Relaxed structures from a DFT study of these cases:
- the reaction O-H* + Hf(MeCp)2Me(OMe) → O-Hf(MeCp)2Me* + MeOH (Hf(MeCp)2Me(OMe) = methoxo(methyl)bis(methylcyclopentadienyl)hafnium) at a full inhibitor layer of bis(dimethylamino)dimethylsilane (bound by SiMe2(NMe2)2 + H* → SiC4H12N* + C2H7N; 2.1 per nm²), less one molecule per cell, on amorphous SiO2 with 4.1 OH per nm²
- the reaction O-H* + Hf(MeCp)2Me(OMe) → O-Hf(MeCp)2(OMe)* + CH4 (Hf(MeCp)2Me(OMe) = methoxo(methyl)bis(methylcyclopentadienyl)hafnium) at a full inhibitor layer of bis(dimethylamino)dimethylsilane (bound by SiMe2(NMe2)2 + H* → SiC4H12N* + C2H7N; 2.1 per nm²), less one molecule per cell, on amorphous SiO2 with 4.1 OH per nm²
- methoxo(methyl)bis(methylcyclopentadienyl)hafnium adsorbed on a full inhibitor layer of bis(dimethylamino)dimethylsilane (bound by SiMe2(NMe2)2 + H* → SiC4H12N* + C2H7N; 2.1 per nm²), less one molecule per cell, on amorphous SiO2 with 4.1 OH per nm²
- the reaction O-[C4H12NSi]* + Hf(MeCp)2Me(OMe) → O-Hf(MeCp)2(OMe)* + [C4H12NSi]Me (Hf(MeCp)2Me(OMe) = methoxo(methyl)bis(methylcyclopentadienyl)hafnium) at a full inhibitor layer of bis(dimethylamino)dimethylsilane (bound by SiMe2(NMe2)2 + H* → SiC4H12N* + C2H7N; 2.1 per nm²), less one molecule per cell, on amorphous SiO2 with 4.1 OH per nm²
- the reaction O-H* + Hf(MeCp)2Me(OMe) → O-Hf(MeCp)2Me* + MeOH (Hf(MeCp)2Me(OMe) = methoxo(methyl)bis(methylcyclopentadienyl)hafnium) at a full inhibitor layer of bis(dimethylamino)dimethylsilane (bound by SiMe2(NMe2)2 + H* → SiC4H12N* + C2H7N; 2.1 per nm²) on amorphous SiO2 with 4.1 OH per nm²
- the reaction O-[C4H12NSi]* + Hf(MeCp)2Me(OMe) → O-Hf(MeCp)2(OMe)* + [C4H12NSi]Me (Hf(MeCp)2Me(OMe) = methoxo(methyl)bis(methylcyclopentadienyl)hafnium) at a full inhibitor layer of bis(dimethylamino)dimethylsilane (bound by SiMe2(NMe2)2 + H* → SiC4H12N* + C2H7N; 2.1 per nm²) on amorphous SiO2 with 4.1 OH per nm²
- the reaction O-H* + Hf(MeCp)2Me(OMe) → O-Hf(MeCp)2(OMe)* + CH4 (Hf(MeCp)2Me(OMe) = methoxo(methyl)bis(methylcyclopentadienyl)hafnium) at a full inhibitor layer of bis(dimethylamino)dimethylsilane (bound by SiMe2(NMe2)2 + H* → SiC4H12N* + C2H7N; 2.1 per nm²) on amorphous SiO2 with 4.1 OH per nm²
- methoxo(methyl)bis(methylcyclopentadienyl)hafnium adsorbed on a full inhibitor layer of bis(dimethylamino)dimethylsilane (bound by SiMe2(NMe2)2 + H* → SiC4H12N* + C2H7N; 2.1 per nm²) on amorphous SiO2 with 4.1 OH per nm²

They can include metastable forms and reference structures, such as a clean host or a free molecule. Learned potentials proposed many of the starting structures, and made any amorphous part.

A slab (C26H65HfN3O61Si32), relaxed in r2SCAN+rVV10 with the first 34 atoms held:
188
Lattice="12.0481 0 0 -0.1842 12.0409 0 0 0 32.5" pbc="T T F"
H 6.495 8.504 6
H 1.397 2.37 6.221
H 5.891 4.253 6.189
H 11.44 11.547 6.236
O 0.269 11.591 6.618
O 0.771 2.226 6.933
O 8.161 3.645 7.092
H 10.633 4.226 7.212
Si 6.606 3.958 7.436
Si 6.571 8.685 7.449
Si 0.771 0.764 7.654
O 7.192 10.182 7.744
H 2.94 4.14 7.884
Si 9.444 3.98 8.027
O 5.941 2.668 8.148
O 7.549 7.546 8.092
O 5.076 8.57 8.086
O 2.237 0.405 8.21
O 6.488 5.182 8.481
O 9.145 0.083 8.704
O 11.695 0.874 8.784
O 9.067 5.368 8.81
O 3.884 10.753 8.875
O 9.703 2.679 8.951
Si 7.654 6.183 8.968
Si 7.948 10.878 9.001
Si 3.326 0.06 9.347
Si 10.2 1.178 9.301
Si 4.285 9.267 9.312
O 8.806 9.659 9.647
O 2.968 8.441 9.835
O 6.863 11.426 10.101
O 5.329 9.28 10.562
O 2.308 11.819 10.685
Si 3.009 4.296 9.336
O 3.005 5.891 9.477
O 4.471 1.163 9.661
Si 5.365 2.515 9.667
O 4.381 3.745 9.991
O 1.8 3.604 10.169
O 7.307 6.464 10.515
Si 2.846 7.027 10.583
O 6.536 2.619 10.798
O 10.355 1.099 10.903
Si 9.189 9.475 11.214
O 1.411 6.809 11.305
O 10.671 10.025 11.449
O 11.735 3.26 11.586
O 4.135 7.038 11.584
Si 1.3 3.321 11.688
O 9.017 7.966 11.735
Si 7.1 11.493 11.703
O 9.048 3.164 11.801
Si 10.458 2.344 11.948
Si 4.987 8.394 11.918
O 7.986 0.85 12.016
Si 7.614 2.419 11.997
Si 7.687 7.062 11.959
Si 2.007 0.303 12.131
O 8.144 10.335 12.11
O 1.988 1.937 12.229
O 0.309 11.858 12.328
O 6.417 7.933 12.524
O 1.678 4.59 12.66
Si 11.437 10.612 12.742
O 5.848 11.371 12.724
Si 1.142 6.133 12.762
O 4.014 9.257 12.876
O 8.029 5.901 13.006
O 0.325 9.386 13.221
H 5.066 5.494 13.26
O 11.668 6.173 13.326
O 2.738 11.613 13.256
O 10.736 1.784 13.431
O 7.071 2.709 13.494
O 1.906 7.174 13.771
O 10.355 11.191 13.82
H 5.148 3.888 13.974
Si 3.359 10.279 13.95
C 4.84 4.917 14.158
H 3.754 4.935 14.276
Si 1.123 8.514 14.328
H 7.873 10.209 14.298
Si 5.922 11.316 14.375
Si 10.274 0.642 14.468
Si 8.5 5.747 14.556
O 8.711 0.918 14.773
O 9.189 4.309 14.798
Si 7.376 1.839 14.86
Si 11.247 6.567 14.875
O 9.657 6.859 14.876
O 2.279 9.495 14.877
O 7.103 10.33 14.866
O 4.533 10.733 14.948
O 6.172 0.764 14.989
O -0.018 7.949 15.327
H 8.749 3.788 15.498
O 7.228 5.997 15.509
H 5.243 8.081 15.634
Si 5.621 5.67 15.656
O 11.101 0.723 15.842
H 3.719 7.219 15.839
O 11.739 5.418 15.867
H 1.624 0.794 16.075
O 7.458 2.789 16.147
H 4.044 3.241 16.133
C 4.768 7.235 16.138
H 10.171 9.584 16.155
H 6.672 3.428 16.447
H 2.614 11.581 16.503
C 1.906 0.075 16.845
H 8.878 10.636 16.753
H 1.479 3.273 16.86
N 5.595 4.433 16.931
C 9.893 10.277 16.95
C 4.337 3.69 17.083
H 6.506 10.134 17.139
N 0.641 11.175 17.081
Si 11.056 11.716 17.12
H 11.898 2.697 17.158
H 2.191 6.335 17.22
H 4.82 7.439 17.209
H 3.524 4.337 17.435
C 0.618 3.378 17.525
Si 0.045 5.133 17.461
H 1.839 9.509 17.525
H 5.227 0.353 17.57
H 9.17 6.665 17.736
H 2.189 0.639 17.75
H 4.472 2.889 17.813
H 9.85 9.72 17.89
C 1.387 6.32 17.959
C 6.159 9.653 18.041
C 1.034 10.104 17.973
H 9.027 4.092 18.14
H 6.963 5.511 18.122
H 1.02 7.342 18.051
H 10.717 7.445 18.077
H 3.988 10.144 18.091
C 6.069 4.898 18.243
H 0.191 9.435 18.159
H 7.674 1.13 18.305
N 10.708 5.375 18.446
C 10.037 6.659 18.415
H 9.918 1.259 18.471
H 0.928 3.065 18.524
C 4.832 9.641 18.536
C 5.516 0.66 18.565
C 10.771 0.604 18.666
H 5.306 5.498 18.755
H 8.001 8.661 18.787
H 6.315 4.035 18.87
C 9.828 4.303 18.866
H 1.817 6.032 18.922
C 6.942 8.844 18.896
H 1.394 10.472 18.95
C 6.816 1.06 18.958
H 10.391 3.384 19.023
H 11.583 1.219 19.056
H 9.677 6.933 19.417
H 10.281 11.946 19.447
H 3.644 0.428 19.748
C 4.685 0.71 19.704
C 4.815 8.854 19.708
H 9.35 4.565 19.817
C 6.124 8.351 19.936
Hf 6.21 10.927 20.145
C 6.789 1.395 20.338
H 3.958 8.668 20.34
H 9.437 9.392 20.46
H 6.699 6.42 20.658
C 5.472 1.162 20.794
H 8.883 1.534 20.76
O 8.039 10.875 20.793
C 6.546 7.435 21.037
H 7.963 2.993 21.143
C 7.933 1.9 21.152
C 9.146 10.143 21.207
H 10.006 10.802 21.372
H 7.485 7.753 21.495
H 5.125 1.3 21.807
H 5.79 7.384 21.82
H 8.943 9.62 22.15
H 7.852 1.578 22.191
H 4.183 10.645 22.178
C 5.275 10.558 22.163
H 5.523 9.564 22.548
H 5.663 11.286 22.884

A slab (C26H65HfN3O61Si32), relaxed in r2SCAN+rVV10 with the first 34 atoms held:
188
Lattice="12.0481 0 0 -0.1842 12.0409 0 0 0 32.5" pbc="T T F"
H 6.495 8.504 6
H 1.397 2.37 6.221
H 5.891 4.253 6.189
H 11.44 11.547 6.236
O 0.269 11.591 6.618
O 0.771 2.226 6.933
O 8.161 3.645 7.092
H 10.633 4.226 7.212
Si 6.606 3.958 7.436
Si 6.571 8.685 7.449
Si 0.771 0.764 7.654
O 7.192 10.182 7.744
H 2.94 4.14 7.884
Si 9.444 3.98 8.027
O 5.941 2.668 8.148
O 7.549 7.546 8.092
O 5.076 8.57 8.086
O 2.237 0.405 8.21
O 6.488 5.182 8.481
O 9.145 0.083 8.704
O 11.695 0.874 8.784
O 9.067 5.368 8.81
O 3.884 10.753 8.875
O 9.703 2.679 8.951
Si 7.654 6.183 8.968
Si 7.948 10.878 9.001
Si 3.326 0.06 9.347
Si 10.2 1.178 9.301
Si 4.285 9.267 9.312
O 8.806 9.659 9.647
O 2.968 8.441 9.835
O 6.863 11.426 10.101
O 5.329 9.28 10.562
O 2.308 11.819 10.685
Si 3.017 4.299 9.338
O 3.01 5.893 9.481
O 4.474 1.164 9.663
Si 5.371 2.514 9.671
O 4.389 3.746 9.992
O 1.809 3.608 10.174
O 7.301 6.475 10.511
Si 2.847 7.028 10.589
O 6.547 2.622 10.807
O 10.336 1.069 10.901
Si 9.197 9.479 11.212
O 1.409 6.81 11.306
O 10.679 10.025 11.451
O 11.738 3.226 11.562
O 4.133 7.04 11.592
Si 1.304 3.319 11.689
O 9.017 7.969 11.73
Si 7.095 11.479 11.704
Si 10.483 2.296 11.946
O 9.069 3.141 11.859
Si 4.976 8.403 11.922
O 7.972 0.841 12.034
Si 7.605 2.405 12.023
Si 7.673 7.086 11.952
Si 2.008 0.302 12.134
O 8.155 10.339 12.107
O 1.995 1.938 12.23
O 0.304 11.866 12.321
O 6.412 7.96 12.523
O 1.64 4.592 12.667
Si 11.44 10.615 12.747
O 5.84 11.34 12.713
Si 1.118 6.142 12.764
O 3.992 9.259 12.871
O 7.997 5.929 13.001
O 0.337 9.395 13.22
H 5.074 5.343 13.311
O 11.635 6.205 13.31
O 2.729 11.612 13.264
O 10.759 1.771 13.438
O 7.111 2.735 13.525
H 9.29 3.881 13.651
O 1.886 7.169 13.781
O 10.358 11.189 13.826
Si 3.355 10.278 13.959
H 5.054 3.764 14.09
C 4.814 4.816 14.232
Si 1.114 8.516 14.337
H 7.91 10.248 14.342
H 3.731 4.909 14.352
Si 5.93 11.313 14.368
Si 10.295 0.636 14.495
O 9.291 4.274 14.533
Si 8.516 5.698 14.527
O 8.741 0.936 14.801
O 6.195 0.768 14.941
Si 7.4 1.859 14.908
Si 11.236 6.567 14.879
O 2.28 9.488 14.886
O 7.106 10.325 14.867
O 4.541 10.73 14.943
O 9.637 6.811 14.952
O -0.045 7.961 15.322
O 7.269 5.82 15.521
H 5.354 8.022 15.501
Si 5.644 5.591 15.697
O 11.158 0.714 15.842
O 11.781 5.409 15.824
H 3.811 7.224 15.816
C 4.872 7.227 16.078
H 1.759 0.712 16.177
O 7.423 2.724 16.232
H 4.057 3.198 16.26
H 1.643 3.357 16.291
H 10.107 9.648 16.346
H 6.696 3.378 16.524
H 2.663 11.423 16.601
H 0.143 2.594 16.781
H 8.869 10.801 16.876
C 1.792 11.996 16.932
N 5.571 4.447 17.031
C 0.908 3.303 17.099
H 4.965 7.501 17.13
H 6.507 10.017 17.135
C 9.862 10.399 17.101
N 0.655 11.108 17.106
H 9.96 3.432 17.16
C 4.354 3.655 17.205
Si 11.112 11.77 17.175
H 8.936 4.835 17.42
Si 0.166 4.974 17.363
H 2.249 6.275 17.357
H 1.793 9.4 17.54
H 5.467 0.344 17.608
H 3.52 4.26 17.58
H 2.259 0.476 17.862
H 4.54 2.853 17.925
C 9.676 4.18 17.901
H 1.403 2.908 17.988
C 1.392 6.203 18.031
C 0.974 9.988 17.971
H 0.966 7.204 18.112
H 0.11 9.33 18.076
C 6.21 9.566 18.069
H 9.786 9.904 18.072
H 6.914 5.597 18.182
H 7.902 1.144 18.35
C 6.049 4.946 18.323
H 4.068 10.142 18.275
N 10.83 4.927 18.372
H 10.135 1.448 18.527
C 5.757 0.627 18.609
C 10.99 0.786 18.676
H 9.171 3.667 18.73
H 8.061 8.504 18.685
C 4.923 9.608 18.661
H 5.272 5.521 18.846
H 9.782 6.718 18.835
H 11.845 1.414 18.932
C 7.024 8.737 18.877
C 7.05 1.043 19.006
H 6.344 4.104 18.958
H 1.767 5.91 19.015
H 1.29 10.305 18.981
C 10.458 5.977 19.296
H 10.76 0.152 19.535
H 11.338 6.503 19.667
H 3.891 0.34 19.794
C 4.929 0.637 19.754
C 4.967 8.846 19.847
C 6.27 8.293 19.984
Hf 6.48 10.872 20.135
H 9.932 5.555 20.161
H 9.508 9.077 20.349
C 7.026 1.335 20.395
H 4.156 8.704 20.546
O 8.379 10.801 20.57
H 6.837 6.349 20.674
C 5.712 1.072 20.85
H 9.111 1.422 20.875
C 9.413 9.969 20.987
H 10.373 10.499 20.961
H 8.238 2.933 21.146
C 6.731 7.367 21.062
C 8.165 1.843 21.215
H 7.701 7.659 21.468
H 5.369 1.181 21.867
H 6.018 7.334 21.884
H 9.25 9.628 22.017
H 8.039 1.586 22.268
C 5.817 10.524 22.26
H 4.735 10.586 22.419
H 6.139 9.542 22.621
H 6.28 11.272 22.913

A slab (C26H65HfN3O61Si32), relaxed in r2SCAN+rVV10 with the first 34 atoms held:
188
Lattice="12.0481 0 0 -0.1842 12.0409 0 0 0 32.5" pbc="T T F"
H 6.495 8.504 6
H 1.397 2.37 6.221
H 5.891 4.253 6.189
H 11.44 11.547 6.236
O 0.269 11.591 6.618
O 0.771 2.226 6.933
O 8.161 3.645 7.092
H 10.633 4.226 7.212
Si 6.606 3.958 7.436
Si 6.571 8.685 7.449
Si 0.771 0.764 7.654
O 7.192 10.182 7.744
H 2.94 4.14 7.884
Si 9.444 3.98 8.027
O 5.941 2.668 8.148
O 7.549 7.546 8.092
O 5.076 8.57 8.086
O 2.237 0.405 8.21
O 6.488 5.182 8.481
O 9.145 0.083 8.704
O 11.695 0.874 8.784
O 9.067 5.368 8.81
O 3.884 10.753 8.875
O 9.703 2.679 8.951
Si 7.654 6.183 8.968
Si 7.948 10.878 9.001
Si 3.326 0.06 9.347
Si 10.2 1.178 9.301
Si 4.285 9.267 9.312
O 8.806 9.659 9.647
O 2.968 8.441 9.835
O 6.863 11.426 10.101
O 5.329 9.28 10.562
O 2.308 11.819 10.685
Si 3.005 4.295 9.337
O 2.994 5.891 9.475
O 4.471 1.164 9.661
Si 5.364 2.516 9.666
O 4.379 3.746 9.99
O 1.797 3.601 10.171
O 7.306 6.468 10.513
Si 2.844 7.026 10.584
O 6.537 2.621 10.796
O 10.352 1.096 10.903
Si 9.191 9.478 11.214
O 1.411 6.813 11.313
O 10.671 10.031 11.456
O 11.732 3.253 11.592
O 4.138 7.033 11.578
Si 1.297 3.319 11.691
O 9.018 7.968 11.734
Si 7.099 11.491 11.702
O 9.047 3.158 11.809
Si 4.986 8.391 11.914
O 7.981 0.849 12.017
Si 10.456 2.335 11.956
Si 7.61 2.418 11.999
Si 7.685 7.066 11.957
Si 2.01 0.301 12.133
O 8.148 10.338 12.111
O 1.99 1.936 12.232
O 0.312 11.856 12.335
O 6.416 7.938 12.523
O 1.67 4.589 12.664
O 5.847 11.357 12.719
Si 1.137 6.133 12.767
Si 11.442 10.609 12.751
O 4.004 9.25 12.864
O 8.023 5.906 13.003
O 0.332 9.378 13.213
H 4.972 5.562 13.319
O 11.661 6.185 13.327
O 2.746 11.612 13.256
O 10.738 1.77 13.438
O 7.059 2.704 13.494
O 1.905 7.166 13.781
O 10.37 11.183 13.843
Si 3.362 10.272 13.945
H 5.181 3.936 13.96
C 4.818 4.935 14.2
Si 1.124 8.511 14.328
H 7.886 10.21 14.29
H 3.738 4.882 14.358
Si 5.928 11.301 14.369
Si 10.271 0.635 14.483
Si 8.49 5.754 14.553
O 8.705 0.911 14.766
O 9.172 4.31 14.775
Si 7.367 1.83 14.856
Si 11.237 6.581 14.876
O 9.645 6.866 14.877
O 2.285 9.487 14.872
O 7.117 10.325 14.859
O 4.544 10.707 14.942
O 6.167 0.749 14.982
O -0.022 7.957 15.327
H 8.741 3.787 15.478
O 7.221 6.012 15.508
H 5.161 8.076 15.63
Si 5.62 5.678 15.691
O 11.077 0.736 15.871
O 11.716 5.43 15.867
H 1.706 0.772 16.006
H 3.691 7.175 15.996
O 7.453 2.774 16.144
H 4.094 3.212 16.18
C 4.762 7.232 16.201
H 10.162 9.611 16.279
H 1.657 3.431 16.367
H 2.678 11.544 16.439
H 6.69 3.426 16.46
C 1.971 0.042 16.772
H 0.161 2.62 16.767
H 8.916 10.698 16.914
N 5.624 4.441 16.963
N 0.696 11.148 16.99
C 0.889 3.34 17.14
C 4.38 3.678 17.124
H 6.517 10.128 17.114
C 9.931 10.322 17.075
Si 11.129 11.739 17.147
H 4.902 7.472 17.256
Si 0.115 4.999 17.4
H 2.211 6.273 17.426
H 1.901 9.488 17.439
H 5.506 0.467 17.534
H 10.069 3.184 17.491
H 3.556 4.314 17.471
H 8.914 4.519 17.574
H 2.249 0.596 17.686
H 4.531 2.888 17.863
C 1.086 10.071 17.881
H 1.357 2.935 18.04
H 0.246 9.394 18.048
C 6.188 9.672 18.034
H 9.92 9.783 18.026
C 9.72 4.007 18.117
H 6.957 5.574 18.148
C 1.321 6.25 18.059
H 0.909 7.26 18.058
H 4.043 10.255 18.174
C 6.095 4.916 18.273
H 7.912 1.25 18.381
N 10.804 4.916 18.445
C 5.754 0.749 18.548
H 9.58 6.645 18.633
C 4.883 9.717 18.586
C 11.055 0.632 18.738
H 11.499 1.628 18.743
H 8.018 8.608 18.708
H 5.311 5.475 18.799
H 6.388 4.061 18.891
C 6.973 8.836 18.863
H 1.433 10.435 18.865
H 9.996 0.723 18.984
C 7.032 1.156 19
H 9.28 3.575 19.026
H 1.641 6.009 19.076
C 10.325 6.059 19.198
H 11.146 6.722 19.47
H 11.518 0.063 19.551
H 3.835 0.483 19.648
C 4.877 0.769 19.654
C 4.886 8.944 19.767
C 6.183 8.388 19.943
H 9.841 5.728 20.126
Hf 6.386 10.978 20.1
C 6.95 1.449 20.387
H 4.052 8.8 20.438
H 9.433 9.203 20.381
O 8.261 10.895 20.606
H 6.739 6.448 20.66
C 5.616 1.198 20.784
H 9.02 1.537 20.942
C 6.615 7.467 21.038
C 9.318 10.091 21.019
H 10.261 10.65 20.989
H 8.121 3.027 21.248
C 8.057 1.934 21.264
H 7.572 7.768 21.471
H 5.231 1.308 21.786
H 5.879 7.434 21.84
H 9.166 9.745 22.05
C 5.613 10.637 22.187
H 7.9 1.63 22.301
H 4.527 10.733 22.289
H 5.884 9.645 22.562
H 6.063 11.37 22.866

A slab (C12H45N3O60Si32), relaxed in r2SCAN+rVV10 with the first 34 atoms held:
152
Lattice="12.0481 0 0 -0.1842 12.0409 0 0 0 27.5" pbc="T T F"
H 6.495 8.504 6
H 1.397 2.37 6.221
H 5.891 4.253 6.189
H 11.44 11.547 6.235
O 0.269 11.591 6.618
O 0.771 2.226 6.933
O 8.161 3.645 7.092
H 10.633 4.226 7.212
Si 6.606 3.958 7.436
Si 6.571 8.685 7.449
Si 0.771 0.764 7.654
O 7.192 10.182 7.743
H 2.94 4.14 7.884
Si 9.444 3.98 8.027
O 5.941 2.668 8.148
O 7.549 7.546 8.092
O 5.076 8.57 8.086
O 2.237 0.405 8.21
O 6.488 5.182 8.481
O 9.145 0.083 8.704
O 11.695 0.874 8.784
O 9.067 5.368 8.81
O 3.884 10.753 8.875
O 9.703 2.679 8.951
Si 7.654 6.183 8.968
Si 7.948 10.878 9
Si 3.326 0.06 9.347
Si 10.2 1.178 9.301
Si 4.285 9.267 9.312
O 8.806 9.659 9.647
O 2.968 8.441 9.835
O 6.863 11.426 10.101
O 5.329 9.28 10.562
O 2.308 11.819 10.685
Si 3.007 4.293 9.334
O 3.012 5.89 9.465
O 4.473 1.162 9.66
Si 5.364 2.514 9.666
O 4.376 3.741 9.991
O 1.795 3.603 10.166
O 7.307 6.462 10.517
Si 2.853 7.022 10.574
O 6.537 2.627 10.794
O 10.348 1.098 10.904
Si 9.189 9.472 11.214
O 1.416 6.8 11.29
O 10.674 10.012 11.448
O 11.732 3.254 11.591
O 4.141 7.033 11.574
Si 1.297 3.315 11.686
O 9.011 7.963 11.739
Si 7.096 11.489 11.706
O 9.045 3.158 11.817
Si 4.983 8.395 11.915
O 7.968 0.854 12.02
Si 10.455 2.337 11.958
Si 7.604 2.423 12.001
Si 7.679 7.062 11.963
Si 2.003 0.297 12.131
O 8.15 10.339 12.108
O 1.985 1.931 12.227
O 0.305 11.849 12.321
O 6.412 7.939 12.525
O 1.684 4.583 12.657
Si 1.149 6.126 12.746
Si 11.437 10.602 12.741
O 5.85 11.351 12.732
O 4.001 9.25 12.868
O 8.005 5.906 13.022
O 0.327 9.378 13.222
O 11.669 6.176 13.29
O 2.729 11.605 13.258
O 10.744 1.77 13.437
O 7.043 2.72 13.494
H 4.904 5.782 13.466
O 1.913 7.163 13.758
O 10.354 11.181 13.817
Si 3.355 10.272 13.949
H 5.122 4.129 14.026
C 4.773 5.12 14.322
Si 1.129 8.5 14.321
H 7.862 10.189 14.31
Si 5.921 11.302 14.387
Si 10.263 0.627 14.469
H 3.699 5.066 14.514
Si 8.509 5.737 14.558
O 8.698 0.919 14.746
Si 7.362 1.832 14.847
O 9.196 4.293 14.765
Si 11.261 6.547 14.845
O 9.673 6.841 14.866
O 2.283 9.478 14.876
O 7.1 10.32 14.885
O 4.529 10.719 14.945
O 6.161 0.759 14.98
O -0.007 7.922 15.318
H 8.787 3.768 15.478
O 7.275 5.988 15.558
O 11.764 5.375 15.805
Si 5.665 5.764 15.805
H 5.441 8.191 15.794
O 11.061 0.694 15.861
H 1.592 0.779 16.055
O 7.471 2.771 16.146
H 10.208 9.517 16.128
H 4.086 3.324 16.165
H 3.927 7.464 16.333
H 6.738 3.437 16.429
C 5.013 7.392 16.406
H 2.604 11.588 16.49
H 8.884 10.547 16.686
C 1.885 0.065 16.824
H 1.543 3.218 16.759
C 9.897 10.204 16.916
H 11.96 2.645 17.036
N 5.636 4.474 17.015
C 4.451 3.623 17.147
H 2.313 6.122 17.078
N 0.636 11.143 17.05
Si 11.04 11.653 17.111
C 0.678 3.319 17.419
Si 0.123 5.079 17.382
H 5.298 7.596 17.441
H 1.919 9.555 17.523
H 2.15 0.63 17.733
H 4.712 2.714 17.697
H 3.64 4.125 17.688
H 9.385 6.754 17.746
C 1.516 6.23 17.819
H 1.22 7.278 17.819
H 9.83 9.638 17.849
H 9.066 4.244 17.916
C 1.053 10.078 17.943
H 0.248 9.352 18.066
H 7.019 5.508 18.221
H 10.953 7.425 18.201
C 6.167 4.836 18.332
H 0.979 2.99 18.415
N 10.826 5.337 18.418
C 10.221 6.657 18.456
H 9.764 0.927 18.619
C 10.765 0.492 18.69
H 10.344 3.316 18.713
C 9.858 4.289 18.679
H 1.932 5.994 18.802
H 11.464 1.287 18.949
H 6.509 3.94 18.858
H 1.339 10.445 18.942
H 5.408 5.331 18.951
H 9.837 6.88 19.459
H 10.57 11.819 19.518
H 9.373 4.456 19.648

A slab (C26H65HfN3O61Si32), relaxed in r2SCAN+rVV10 with the first 34 atoms held:
188
Lattice="12.0481 0 0 -0.1842 12.0409 0 0 0 32.5" pbc="T T F"
H 6.495 8.504 6
H 1.397 2.37 6.221
H 5.891 4.253 6.189
H 11.44 11.547 6.236
O 0.269 11.591 6.618
O 0.771 2.226 6.933
O 8.161 3.645 7.092
H 10.633 4.226 7.212
Si 6.606 3.958 7.436
Si 6.571 8.685 7.449
Si 0.771 0.764 7.654
O 7.192 10.182 7.744
H 2.94 4.14 7.884
Si 9.444 3.98 8.027
O 5.941 2.668 8.148
O 7.549 7.546 8.092
O 5.076 8.57 8.086
O 2.237 0.405 8.21
O 6.488 5.182 8.481
O 9.145 0.083 8.704
O 11.695 0.874 8.784
O 9.067 5.368 8.81
O 3.884 10.753 8.875
O 9.703 2.679 8.951
Si 7.654 6.183 8.968
Si 7.948 10.878 9.001
Si 3.326 0.06 9.347
Si 10.2 1.178 9.301
Si 4.285 9.267 9.312
O 8.806 9.659 9.647
O 2.968 8.441 9.835
O 6.863 11.426 10.101
O 5.329 9.28 10.562
O 2.308 11.819 10.685
Si 2.994 4.295 9.336
O 2.955 5.89 9.481
O 4.472 1.169 9.663
Si 5.371 2.523 9.695
O 4.374 3.756 9.983
O 1.783 3.598 10.168
O 7.307 6.472 10.509
Si 2.827 7.027 10.59
O 10.299 1.081 10.905
O 6.476 2.633 10.916
Si 9.194 9.479 11.213
O 1.399 6.809 11.341
O 10.679 10.02 11.444
O 11.709 3.222 11.583
O 4.134 7.02 11.566
Si 1.275 3.307 11.682
Si 7.086 11.486 11.696
O 9.006 3.14 11.814
O 9.01 7.971 11.751
Si 4.969 8.387 11.902
Si 10.417 2.324 11.956
Si 7.675 7.068 11.953
Si 2.002 0.315 12.12
O 7.885 0.852 12.128
Si 7.57 2.436 12.134
O 8.179 10.372 12.104
O 2.001 1.947 12.229
O 0.284 11.917 12.278
O 6.411 7.952 12.498
O 5.797 11.241 12.635
O 1.639 4.57 12.669
Si 11.483 10.627 12.703
Si 1.115 6.109 12.789
O 3.954 9.227 12.834
O 7.963 5.882 12.99
H 5.363 5.389 13.14
O 0.482 9.438 13.051
O 2.715 11.603 13.24
O 10.704 1.747 13.429
O 11.65 6.123 13.398
O 7.204 2.76 13.7
O 1.87 7.143 13.811
Si 3.342 10.265 13.918
O 10.454 11.148 13.865
H 3.856 5.309 14.042
H 5.03 3.993 14.148
C 4.921 5.077 14.085
Si 1.128 8.548 14.236
H 7.913 10.245 14.188
Si 5.923 11.258 14.277
Si 10.324 0.602 14.499
O 9.43 4.293 14.458
Si 8.531 5.64 14.49
H 6.001 8.243 14.748
O 6.18 0.725 14.792
O 9.558 6.876 14.837
O 7.147 10.324 14.768
O 8.77 0.833 14.855
Si 11.163 6.697 14.866
O 2.291 9.462 14.859
O 4.542 10.701 14.888
Si 7.42 1.746 15.014
O 11.889 8.14 15.131
H 1.531 1.56 15.348
H 9.837 4.007 15.283
H 3.112 0.79 15.463
Si 5.697 5.92 15.543
O 7.335 5.6 15.562
C 5.525 7.757 15.592
H 4.47 8.044 15.615
O 11.205 0.798 15.824
C 2.195 1.004 16.015
O 11.624 5.78 16.117
H 4.128 3.549 16.173
H 2.898 4.801 16.39
H 10.797 9.816 16.433
O 7.349 2.284 16.527
H 5.994 8.174 16.488
N 1.369 11.812 16.455
H 9.495 2.754 16.619
H 11.192 3.323 16.574
H 4.85 0.945 16.667
C 3.821 4.377 16.815
H 2.278 7.085 16.786
H 6.593 11.081 16.788
H 2.463 1.665 16.859
H 3.133 10.745 16.931
N 4.902 5.334 16.962
Si 11.797 12.017 17.018
C 10.267 3.302 17.145
H 9.29 6.63 17.237
H 1.138 8.359 17.22
C 10.881 10.435 17.326
H 9.927 4.312 17.361
C 2.2 11.068 17.395
C 1.522 7.386 17.516
C 5.239 0.49 17.559
Si 0.145 6.142 17.635
H 9.872 10.718 17.643
C 6.069 11.54 17.611
H 1.223 3.914 17.683
H 1.673 10.176 17.731
H 3.55 3.951 17.788
H 4.217 7.151 17.882
H 10.444 2.78 18.074
C 4.786 6.242 18.098
H 9.409 8.185 18.06
H 11.323 9.829 18.119
H 7.765 4.715 18.167
C 9.55 7.102 18.182
H 2.462 11.662 18.282
C 0.84 4.605 18.434
H 5.78 6.542 18.445
Hf 7.162 1.665 18.505
H 0.673 1.837 18.482
H 2.029 7.499 18.477
C 0.056 0.945 18.603
H 5.285 3.912 18.64
N 10.898 6.767 18.585
C 4.874 0.801 18.877
H 4.298 5.737 18.936
H 8.831 6.757 18.939
H 11.139 1.239 19
H 0.097 4.077 19.027
C 7.461 4.115 19.012
H 6.748 9.121 19.046
H 8.166 10.16 19.019
C 6.281 11.188 18.961
O 8.842 0.799 19.057
H 1.675 4.868 19.089
H 4.122 1.516 19.169
H 0.545 0.306 19.345
C 6.128 3.688 19.263
C 7.153 10.068 19.415
H 10.09 4.701 19.641
C 5.473 12.03 19.749
C 11.223 7.263 19.907
C 8.284 3.618 20.045
H 11.163 8.36 19.965
H 9.878 11.544 20.086
H 10.364 3.042 20.173
H 0.186 6.97 20.199
C 9.33 0.297 20.27
C 9.722 3.917 20.301
C 6.136 2.923 20.449
H 7.209 10.005 20.501
H 10.533 6.856 20.659
H 5.426 12.024 20.829
H 9.823 1.081 20.858
H 5.28 2.474 20.925
C 7.463 2.846 20.904
H 8.344 11.922 20.89
H 9.848 4.254 21.333
H 7.802 2.324 21.787
